Relaxed structures from a DFT study of one Mo atom on free-standing monolayer 1H-WSe2 with a vacancy of one W and three of its Se neighbours (cut from the upper face)

They can include metastable forms and reference structures, such as a clean host or a free molecule. Learned potentials proposed many of the starting structures, and made any amorphous part.

A slab (Se51W26), relaxed in r2SCAN+rVV10:
77
Lattice="14.8463 8.5715 0 -14.8463 8.5715 0 0 0 17" pbc="T T F"
Se -1.666 4.803 6.777
Se 1.69 4.775 6.813
Se 9.846 7.6 6.777
Se -11.553 10.404 6.845
Se 11.555 10.463 6.763
Se -3.298 13.279 6.813
Se 0.052 13.362 6.846
Se -4.959 4.737 6.892
Se 4.944 4.743 6.879
Se -9.935 7.597 6.89
Se -6.609 7.595 6.899
Se -3.313 7.62 6.875
Se 0.006 7.63 6.868
Se 3.309 7.63 6.881
Se 6.583 7.618 6.875
Se -4.961 10.45 6.881
Se -8.259 10.455 6.886
Se -1.643 10.477 6.879
Se 1.655 10.484 6.887
Se 4.957 10.485 6.899
Se 8.257 10.484 6.892
Se -6.612 13.31 6.868
Se 6.58 13.335 6.924
Se 3.292 13.364 6.89
Se 0.066 1.676 7.189
Se -1.426 16.235 7.19
W -1.626 2.907 8.361
W 11.508 8.513 8.361
W 1.68 2.921 8.456
W -3.284 5.702 8.529
W 0.005 5.681 8.495
W 3.293 5.718 8.541
W 6.593 5.709 8.533
W -1.655 8.566 8.534
W 1.655 8.572 8.544
W 8.259 8.552 8.529
W -9.923 11.406 8.539
W -6.604 11.411 8.544
W -3.313 11.42 8.541
W -0.001 11.449 8.54
W 9.966 11.381 8.524
W -1.697 14.215 8.456
W -4.925 14.286 8.495
W -6.593 5.698 8.571
W -11.55 8.569 8.563
W -8.263 8.552 8.555
W -4.956 8.555 8.557
W 4.952 8.572 8.557
W 3.301 11.438 8.555
W 6.608 11.419 8.571
W 1.642 14.276 8.563
W 4.907 14.301 8.576
Se 1.175 16.455 9.484
Se -1.614 4.685 10.146
Se 9.975 7.613 10.146
Se 11.797 10.324 10.103
Se 3.193 1.91 10.201
Se -4.906 4.71 10.202
Se 1.616 4.743 10.187
Se 4.944 4.748 10.2
Se -6.604 7.606 10.23
Se -3.29 7.595 10.207
Se -0.004 7.585 10.179
Se 3.296 7.614 10.216
Se 6.617 7.61 10.207
Se -9.952 7.654 10.237
Se -8.267 10.473 10.208
Se -4.953 10.469 10.216
Se -1.647 10.474 10.2
Se 1.635 10.482 10.208
Se 4.95 10.474 10.23
Se 8.307 10.452 10.202
Se -6.578 13.341 10.179
Se 6.587 13.331 10.232
Se -3.307 13.359 10.187
Se -0.065 13.409 10.201
Se 3.235 13.35 10.238

A slab (MoSe51W26, net moment 2 μB), relaxed in r2SCAN+rVV10:
78
Lattice="14.8463 8.5715 0 -14.8463 8.5715 0 0 0 17" pbc="T T F"
Se -1.642 4.843 6.717
Se 9.818 7.55 6.717
Se 0.059 1.795 6.807
Se 1.684 4.739 6.829
Se 11.585 10.439 6.802
Se -3.275 13.293 6.829
Se -1.537 16.173 6.807
Se -4.95 4.702 6.914
Se 4.941 4.722 6.882
Se -9.941 7.589 6.932
Se -6.606 7.574 6.932
Se -3.31 7.616 6.887
Se 0.024 7.649 6.862
Se 3.313 7.617 6.891
Se 6.583 7.607 6.887
Se -11.579 10.392 6.863
Se -8.268 10.427 6.91
Se -4.953 10.443 6.891
Se -1.632 10.481 6.882
Se 1.669 10.496 6.91
Se 4.972 10.483 6.932
Se 8.286 10.485 6.914
Se -6.625 13.276 6.862
Se 0.044 13.381 6.863
Se 3.291 13.364 6.932
Se 6.588 13.325 6.974
W -1.507 2.97 8.354
W 11.508 8.369 8.354
W 1.6 2.838 8.454
W -3.261 5.673 8.517
W 0.002 5.694 8.474
W 3.293 5.691 8.54
W 6.595 5.686 8.536
W 8.29 8.536 8.518
W -1.64 8.566 8.536
W 10.017 11.345 8.53
W -3.295 11.423 8.54
W -4.942 14.272 8.475
W -1.671 14.316 8.454
W -6.57 5.678 8.609
W -8.264 8.531 8.588
W -11.542 8.595 8.604
W -4.948 8.553 8.572
W 1.664 8.572 8.553
W 4.953 8.558 8.572
W -9.935 11.398 8.554
W -6.605 11.394 8.553
W 3.314 11.44 8.588
W 6.631 11.4 8.609
W -0.005 11.454 8.554
W 1.619 14.248 8.604
W 4.907 14.295 8.624
Mo 14.041 9.022 8.729
Se 1.243 16.411 9.665
Se 12.111 10.136 10.091
Se 3.174 1.932 10.221
Se -4.853 4.669 10.215
Se -1.584 4.697 10.153
Se 1.591 4.698 10.164
Se 4.942 4.74 10.209
Se -3.273 7.577 10.201
Se 0.007 7.583 10.18
Se 3.293 7.587 10.222
Se 6.634 7.595 10.201
Se 9.974 7.572 10.154
Se 8.364 10.418 10.215
Se -8.274 10.465 10.224
Se -4.937 10.475 10.222
Se -1.647 10.471 10.209
Se 1.633 10.482 10.224
Se -6.576 13.323 10.18
Se -3.285 13.394 10.164
Se -0.099 13.407 10.221
Se -6.584 7.598 10.256
Se -9.948 7.653 10.283
Se 4.962 10.452 10.256
Se 3.231 13.338 10.283
Se 6.605 13.315 10.269

A slab (MoSe51W26, net moment 2 μB), relaxed in r2SCAN+rVV10:
78
Lattice="14.8463 8.5715 0 -14.8463 8.5715 0 0 0 17" pbc="T T F"
Se -0.045 2.111 6.542
Se -3.309 1.928 6.819
Se -1.702 4.827 6.825
Se 1.672 4.825 6.796
Se 9.898 7.626 6.841
Se 4.913 4.682 6.914
Se -3.321 7.626 6.937
Se 3.311 7.634 6.926
Se 6.588 7.615 6.92
Se -0.003 7.67 6.893
Se -11.778 10.193 6.909
Se -4.967 10.451 6.94
Se -1.637 10.506 6.935
Se 1.666 10.51 6.945
Se -6.605 13.307 6.91
Se -3.264 13.31 6.861
Se 0.101 13.408 6.922
Se -4.974 4.749 6.962
Se -9.902 7.553 7.01
Se -6.619 7.592 7.005
Se -8.305 10.407 6.96
Se 4.952 10.504 6.974
Se 8.252 10.479 6.961
Se 6.587 13.327 7.029
Se 3.301 13.417 7.009
Se -1.267 16.31 7.353
Mo -13.887 8.878 7.949
W -1.562 2.878 8.369
W 1.487 2.954 8.417
W 11.567 8.57 8.428
W 0 5.71 8.497
W -1.652 14.225 8.521
W -4.903 14.296 8.535
W -4.89 2.823 8.591
W -3.29 5.7 8.588
W 3.271 5.688 8.556
W 6.576 5.693 8.56
W 8.274 8.539 8.581
W -4.945 8.563 8.628
W -1.653 8.581 8.582
W 1.648 8.58 8.585
W 4.953 8.568 8.605
W -9.988 11.353 8.591
W -6.625 11.406 8.589
W -3.314 11.445 8.59
W 0.014 11.473 8.598
W 3.292 11.451 8.639
W -9.899 5.715 8.716
W -6.584 5.688 8.671
W -11.488 8.399 8.74
W -8.271 8.541 8.68
W 6.615 11.404 8.655
W 1.651 14.393 8.658
Se -3.042 1.806 10.137
Se 3.103 1.915 10.185
Se -1.576 4.661 10.165
Se 1.573 4.711 10.198
Se 4.915 4.71 10.216
Se 8.264 4.778 10.205
Se -0.006 7.587 10.216
Se 3.287 7.586 10.242
Se 6.616 7.585 10.244
Se 10.013 7.624 10.188
Se -13.458 7.804 10.176
Se -1.649 10.494 10.244
Se -3.292 13.374 10.239
Se -4.887 4.706 10.286
Se -6.57 7.61 10.322
Se -3.269 7.598 10.267
Se 8.318 10.424 10.271
Se -8.306 10.497 10.27
Se -4.959 10.491 10.266
Se 1.628 10.477 10.27
Se 4.941 10.455 10.299
Se 6.625 13.288 10.346
Se -0.044 13.434 10.27
Se 3.226 13.355 10.325
Se -9.855 7.584 10.458

A slab (MoSe51W26), relaxed in r2SCAN+rVV10:
78
Lattice="14.8463 8.5715 0 -14.8463 8.5715 0 0 0 17" pbc="T T F"
Se -3.4 1.962 6.585
Se -1.643 4.72 6.845
Se 9.937 7.634 6.845
Se -0.031 1.807 6.869
Se 1.639 4.703 6.923
Se -5.016 4.793 6.854
Se -3.32 7.63 6.933
Se 6.579 7.631 6.933
Se 13.266 7.693 6.869
Se -11.61 10.362 6.948
Se 8.188 10.518 6.854
Se -3.253 13.372 6.923
Se 0.067 13.444 6.949
Se 4.919 4.745 6.953
Se -8.326 4.807 6.961
Se 8.257 4.782 6.953
Se -10.045 7.632 6.997
Se -6.66 7.649 6.956
Se -0.013 7.601 6.953
Se 3.275 7.612 6.958
Se -8.28 10.487 6.967
Se -4.955 10.501 6.958
Se -1.649 10.51 6.953
Se 1.624 10.498 6.968
Se 4.892 10.515 6.956
Se 3.214 13.455 6.997
W -1.855 2.683 8.379
W -4.91 2.835 8.421
W 11.597 8.834 8.378
W 1.597 2.76 8.54
W -3.304 5.645 8.527
W 8.305 8.61 8.527
W -1.592 14.38 8.541
W 4.899 2.841 8.622
W -0.029 5.635 8.576
W -6.63 5.719 8.594
W 3.264 5.687 8.612
W 6.589 5.729 8.602
W 9.951 5.779 8.577
W -8.312 8.588 8.635
W -4.972 8.577 8.608
W -1.667 8.572 8.602
W 1.626 8.567 8.622
W 4.932 8.588 8.608
W -6.606 11.451 8.622
W -3.294 11.473 8.613
W -0.012 11.479 8.623
W 3.253 11.475 8.635
W 6.578 11.454 8.594
Mo -0.141 0.081 8.686
W -9.963 5.752 8.661
W -11.733 8.495 8.686
W 1.622 14.485 8.686
Se -1.704 4.52 10.145
Se 10.081 7.787 10.145
Se 1.576 4.649 10.236
Se -4.917 4.666 10.171
Se -3.313 7.55 10.229
Se 6.652 7.665 10.229
Se 8.347 10.496 10.171
Se -3.238 13.453 10.236
Se -1.653 0.955 10.345
Se 3.19 1.875 10.279
Se -8.265 4.771 10.279
Se 4.931 4.764 10.27
Se 8.284 4.824 10.253
Se -6.623 7.619 10.271
Se -0.036 7.557 10.253
Se 3.282 7.606 10.274
Se -9.992 7.667 10.315
Se -8.277 10.5 10.285
Se -4.946 10.497 10.275
Se -1.66 10.49 10.271
Se 1.615 10.489 10.286
Se 4.936 10.497 10.272
Se -0.029 13.443 10.279
Se 3.21 13.391 10.315
Se -13.423 7.749 10.415

A slab (MoSe51W26, net moment 2 μB), relaxed in r2SCAN+rVV10:
78
Lattice="14.8463 8.5715 0 -14.8463 8.5715 0 0 0 17" pbc="T T F"
Se -0.001 1.862 6.681
Se -13.236 7.641 6.681
Se 13.234 7.642 6.681
Se -3.272 1.889 6.883
Se 3.27 1.889 6.883
Se -1.661 4.749 6.911
Se 1.659 4.749 6.911
Se -9.905 7.635 6.91
Se 9.903 7.636 6.91
Se -3.283 13.332 6.91
Se 3.281 13.331 6.91
Se -0.001 13.367 6.882
Se -4.94 4.737 7
Se 4.938 4.737 7
Se -8.231 4.752 6.981
Se 8.229 4.752 6.981
Se -6.597 7.615 7.005
Se -3.298 7.623 7.004
Se -0.001 7.641 6.981
Se 3.295 7.623 7.005
Se 6.595 7.616 7.004
Se -8.275 10.481 7
Se -4.954 10.477 7.004
Se -1.634 10.498 7
Se 1.631 10.497 7
Se 4.952 10.477 7.004
Se 8.274 10.481 7
Mo -0.001 0 8.32
W -1.504 2.754 8.464
W 1.502 2.754 8.464
W -11.711 8.496 8.463
W 11.709 8.496 8.463
W -1.635 14.465 8.463
W 1.633 14.465 8.463
W -4.872 2.813 8.642
W 4.871 2.813 8.642
W -9.934 5.735 8.584
W -3.28 5.683 8.64
W -0.001 5.673 8.585
W 3.278 5.683 8.639
W 9.933 5.736 8.584
W -8.287 8.57 8.639
W 8.285 8.57 8.639
W -3.283 11.463 8.639
W -0.001 11.519 8.642
W 3.281 11.462 8.639
W -6.594 5.701 8.661
W 6.591 5.702 8.66
W -4.95 8.572 8.672
W -1.642 8.584 8.661
W 1.64 8.584 8.661
W 4.948 8.572 8.672
W -6.614 11.43 8.66
W 6.612 11.431 8.661
Se -3.003 1.734 10.193
Se 3.002 1.734 10.193
Se -1.584 4.612 10.218
Se 1.582 4.612 10.218
Se -10.062 7.637 10.217
Se 10.06 7.637 10.217
Se -3.203 13.467 10.217
Se 3.202 13.466 10.217
Se -0.001 13.677 10.193
Se -4.91 4.718 10.312
Se 4.908 4.718 10.311
Se -8.292 4.787 10.296
Se 8.29 4.787 10.295
Se -6.63 7.617 10.319
Se -3.283 7.595 10.32
Se -0.001 7.57 10.296
Se 3.281 7.595 10.319
Se 6.627 7.616 10.319
Se -8.307 10.465 10.311
Se -4.937 10.505 10.319
Se -1.632 10.534 10.311
Se 1.63 10.533 10.311
Se 4.935 10.504 10.319
Se 8.305 10.464 10.311

A slab (MoSe51W26), relaxed in r2SCAN+rVV10:
78
Lattice="14.8463 8.5715 0 -14.8463 8.5715 0 0 0 17" pbc="T T F"
Se -1.643 4.858 6.717
Se 9.817 7.565 6.717
Se 0.058 1.811 6.806
Se -3.262 1.883 6.801
Se 1.684 4.754 6.829
Se -3.275 13.308 6.829
Se -1.538 16.188 6.807
Se -4.951 4.718 6.913
Se 4.94 4.737 6.882
Se -9.942 7.604 6.932
Se -6.607 7.589 6.932
Se -3.31 7.632 6.887
Se 3.312 7.632 6.892
Se 6.582 7.622 6.887
Se 0.023 7.664 6.862
Se -11.58 10.407 6.863
Se -8.269 10.442 6.911
Se -4.953 10.459 6.892
Se -1.633 10.496 6.882
Se 1.669 10.511 6.911
Se 4.97 10.498 6.932
Se 8.285 10.5 6.914
Se -6.626 13.291 6.862
Se 0.044 13.396 6.864
Se 3.29 13.379 6.932
Se -8.26 4.768 6.974
W -1.509 2.985 8.353
W 11.507 8.385 8.354
W -4.83 2.788 8.53
W 1.598 2.854 8.454
W -3.262 5.689 8.517
W 0.002 5.709 8.474
W 3.292 5.706 8.54
W 6.594 5.701 8.536
W -1.641 8.582 8.536
W 8.289 8.551 8.517
W -3.296 11.439 8.54
W -4.943 14.287 8.475
W -1.672 14.332 8.454
W 4.91 2.842 8.554
W -9.941 5.739 8.624
W -6.571 5.693 8.608
W -8.265 8.546 8.588
W -11.543 8.61 8.604
W -4.949 8.568 8.572
W 1.663 8.587 8.553
W 4.952 8.573 8.572
W -6.606 11.409 8.553
W 6.631 11.415 8.608
W -0.006 11.469 8.554
W 3.313 11.455 8.588
W 1.619 14.263 8.604
Mo -0.807 0.467 8.728
Se -13.605 7.854 9.665
Se -2.737 1.58 10.09
Se 3.172 1.947 10.221
Se -4.854 4.684 10.215
Se -1.585 4.712 10.153
Se 1.59 4.713 10.164
Se 4.941 4.755 10.209
Se -3.274 7.593 10.201
Se 0.006 7.598 10.18
Se 3.292 7.603 10.222
Se 6.634 7.61 10.201
Se 9.973 7.588 10.153
Se 8.363 10.433 10.215
Se -8.275 10.48 10.224
Se -4.938 10.49 10.222
Se -1.648 10.486 10.209
Se 1.633 10.497 10.224
Se -6.577 13.338 10.18
Se -3.287 13.409 10.164
Se -0.1 13.422 10.221
Se -8.242 4.758 10.268
Se -6.585 7.613 10.256
Se -9.949 7.668 10.283
Se 4.961 10.467 10.256
Se 3.231 13.353 10.283

A slab (MoSe51W26, net moment 4 μB), relaxed in r2SCAN+rVV10:
78
Lattice="14.8463 8.5715 0 -14.8463 8.5715 0 0 0 17" pbc="T T F"
Mo -1.3 0.759 5.912
Se -3.277 1.892 7.611
Se -1.644 4.789 7.624
Se 1.701 4.782 7.638
Se 9.876 7.6 7.624
Se -3.291 13.278 7.638
Se -4.945 4.741 7.74
Se 4.957 4.739 7.715
Se -9.925 7.592 7.738
Se -6.597 7.593 7.741
Se -3.297 7.614 7.715
Se 0.022 7.633 7.705
Se 3.327 7.632 7.717
Se 6.604 7.62 7.714
Se -11.539 10.394 7.697
Se -8.245 10.449 7.723
Se -4.947 10.445 7.717
Se -1.626 10.48 7.715
Se 1.675 10.487 7.723
Se 4.972 10.488 7.741
Se 8.267 10.483 7.74
Se -6.6 13.307 7.704
Se 0.075 13.367 7.697
Se 3.309 13.371 7.738
Se -8.251 4.763 7.772
Se 0.086 1.651 8.058
Se -1.389 16.242 8.054
W -1.61 2.916 9.238
W 11.516 8.508 9.237
W 1.696 2.944 9.294
W 0.024 5.684 9.33
W -1.702 14.203 9.293
W -4.911 14.28 9.329
W -4.883 2.819 9.378
W -9.92 5.727 9.426
W -6.577 5.7 9.418
W -3.262 5.698 9.372
W 3.303 5.717 9.373
W 6.606 5.708 9.369
W -11.539 8.55 9.421
W 8.28 8.547 9.372
W -8.249 8.552 9.398
W -4.94 8.553 9.395
W -1.641 8.568 9.369
W 1.672 8.576 9.379
W 4.969 8.572 9.395
W -9.903 11.403 9.377
W -6.591 11.406 9.379
W -3.3 11.424 9.373
W 0.02 11.446 9.377
W 3.316 11.439 9.398
W 6.621 11.417 9.418
W 1.672 14.289 9.421
Se -13.637 7.873 10.401
Se -3.061 1.767 10.952
Se 3.206 1.918 11.034
Se -1.586 4.699 11.003
Se 4.956 4.747 11.034
Se 1.631 4.75 11.029
Se -3.272 7.597 11.045
Se 0.013 7.59 11.013
Se 3.312 7.612 11.049
Se 6.631 7.606 11.045
Se 9.983 7.595 11.002
Se -8.251 10.474 11.049
Se -4.937 10.469 11.049
Se -1.633 10.477 11.034
Se 1.65 10.48 11.049
Se -6.567 13.337 11.013
Se -3.298 13.355 11.028
Se -0.058 13.407 11.034
Se -4.891 4.717 11.051
Se -8.24 4.757 11.08
Se -6.587 7.61 11.073
Se -9.93 7.652 11.088
Se 8.315 10.449 11.051
Se 4.962 10.471 11.073
Se 3.254 13.345 11.088

A slab (MoSe51W26, net moment 2 μB), relaxed in r2SCAN+rVV10:
78
Lattice="14.8463 8.5715 0 -14.8463 8.5715 0 0 0 17" pbc="T T F"
Se 0.084 1.789 6.706
Se -1.503 16.184 6.706
Se -3.25 1.881 6.82
Se -1.646 4.727 6.842
Se 9.934 7.642 6.842
Se -4.957 4.738 6.943
Se 1.669 4.72 6.864
Se 4.944 4.748 6.911
Se -3.309 7.608 6.919
Se 0.007 7.63 6.897
Se 3.307 7.629 6.925
Se 6.607 7.641 6.92
Se -11.602 10.406 6.929
Se -8.271 10.461 6.932
Se -4.949 10.472 6.925
Se -1.635 10.495 6.911
Se 1.656 10.512 6.932
Se 8.269 10.503 6.943
Se -6.6 13.33 6.897
Se -3.249 13.345 6.864
Se 0.038 13.424 6.929
Se -8.288 4.79 6.984
Se -10.033 7.632 6.988
Se -6.637 7.609 6.959
Se 4.942 10.523 6.96
Se 3.225 13.452 6.988
W -1.492 2.743 8.414
W 11.73 8.5 8.414
Mo -0.109 0.068 8.475
W 1.528 2.791 8.488
W 0.006 5.672 8.515
W 9.942 5.739 8.515
W -1.649 14.432 8.487
W -4.862 2.812 8.58
W 4.918 2.849 8.583
W -6.598 5.705 8.624
W -3.276 5.675 8.564
W 3.291 5.691 8.566
W 6.603 5.719 8.568
W -11.737 8.551 8.64
W -8.3 8.579 8.618
W -4.952 8.567 8.595
W -1.647 8.573 8.568
W 1.647 8.582 8.58
W 4.955 8.585 8.595
W 8.299 8.579 8.564
W -6.604 11.434 8.58
W 6.611 11.441 8.624
W -3.279 11.455 8.566
W -0.003 11.468 8.582
W 3.271 11.478 8.618
W 1.577 14.469 8.64
W -9.957 5.754 8.656
Se -2.996 1.735 10.146
Se 3.172 1.913 10.22
Se -1.579 4.613 10.152
Se 1.593 4.672 10.187
Se 4.944 4.761 10.236
Se 8.29 4.796 10.21
Se -3.279 7.588 10.234
Se -0.004 7.574 10.21
Se 3.29 7.603 10.239
Se 6.64 7.625 10.235
Se 10.066 7.64 10.152
Se -4.935 10.5 10.239
Se -1.647 10.488 10.236
Se -3.245 13.435 10.186
Se -0.066 13.447 10.22
Se -4.893 4.715 10.252
Se -8.261 4.775 10.294
Se -6.611 7.628 10.27
Se -10.009 7.684 10.288
Se -13.491 7.794 10.286
Se -8.27 10.495 10.257
Se 1.627 10.494 10.257
Se 4.939 10.491 10.27
Se 8.321 10.46 10.252
Se 3.192 13.406 10.288

A slab (Se51W26), relaxed in r2SCAN+rVV10:
77
Lattice="14.8463 8.5715 0 -14.8463 8.5715 0 0 0 17" pbc="T T F"
Se -3.315 1.914 6.764
Se 3.313 1.914 6.764
Se -1.679 4.848 6.78
Se 1.677 4.848 6.78
Se -9.81 7.601 6.78
Se 9.808 7.601 6.78
Se -3.36 13.266 6.78
Se -0.001 13.317 6.764
Se 3.358 13.266 6.78
Se -8.21 4.74 6.891
Se 8.208 4.74 6.891
Se -4.942 4.75 6.896
Se 4.94 4.75 6.896
Se -6.573 7.61 6.903
Se -3.305 7.648 6.903
Se 3.303 7.648 6.903
Se 6.571 7.61 6.903
Se -0.001 7.665 6.891
Se -8.264 10.476 6.896
Se -4.972 10.459 6.903
Se -1.644 10.49 6.896
Se 1.642 10.49 6.896
Se 4.97 10.459 6.903
Se 8.262 10.476 6.896
Se -0.001 1.773 7.072
Se -13.312 7.686 7.072
Se 13.31 7.686 7.072
W -1.643 2.95 8.355
W 1.641 2.95 8.355
W -11.472 8.519 8.355
W 11.47 8.519 8.355
W -1.735 14.247 8.355
W 1.733 14.247 8.355
W -4.889 2.822 8.53
W 4.887 2.822 8.53
W -9.909 5.721 8.498
W -3.281 5.723 8.547
W -0.001 5.703 8.498
W 3.279 5.723 8.547
W 9.907 5.721 8.498
W -8.251 8.551 8.547
W 8.249 8.551 8.547
W -3.317 11.441 8.547
W 3.315 11.441 8.547
W -0.001 11.5 8.53
W -6.578 5.706 8.565
W 6.576 5.706 8.565
W -4.95 8.572 8.582
W -1.654 8.595 8.565
W 1.652 8.595 8.565
W 4.948 8.572 8.582
W -6.617 11.415 8.565
W 6.615 11.415 8.565
Se -3.053 1.762 10.095
Se 3.051 1.763 10.095
Se -0.001 13.619 10.095
Se -4.908 4.721 10.211
Se -1.609 4.704 10.16
Se 1.607 4.704 10.16
Se 4.906 4.721 10.211
Se -8.266 4.772 10.201
Se 8.264 4.772 10.201
Se -9.97 7.613 10.16
Se -6.61 7.61 10.236
Se -3.287 7.615 10.236
Se -0.001 7.6 10.201
Se 3.285 7.615 10.236
Se 6.608 7.61 10.236
Se 9.968 7.613 10.16
Se -8.306 10.461 10.211
Se -4.953 10.491 10.236
Se -1.636 10.533 10.211
Se 1.634 10.533 10.211
Se 4.951 10.491 10.236
Se 8.303 10.461 10.211
Se -3.271 13.399 10.16
Se 3.268 13.399 10.16
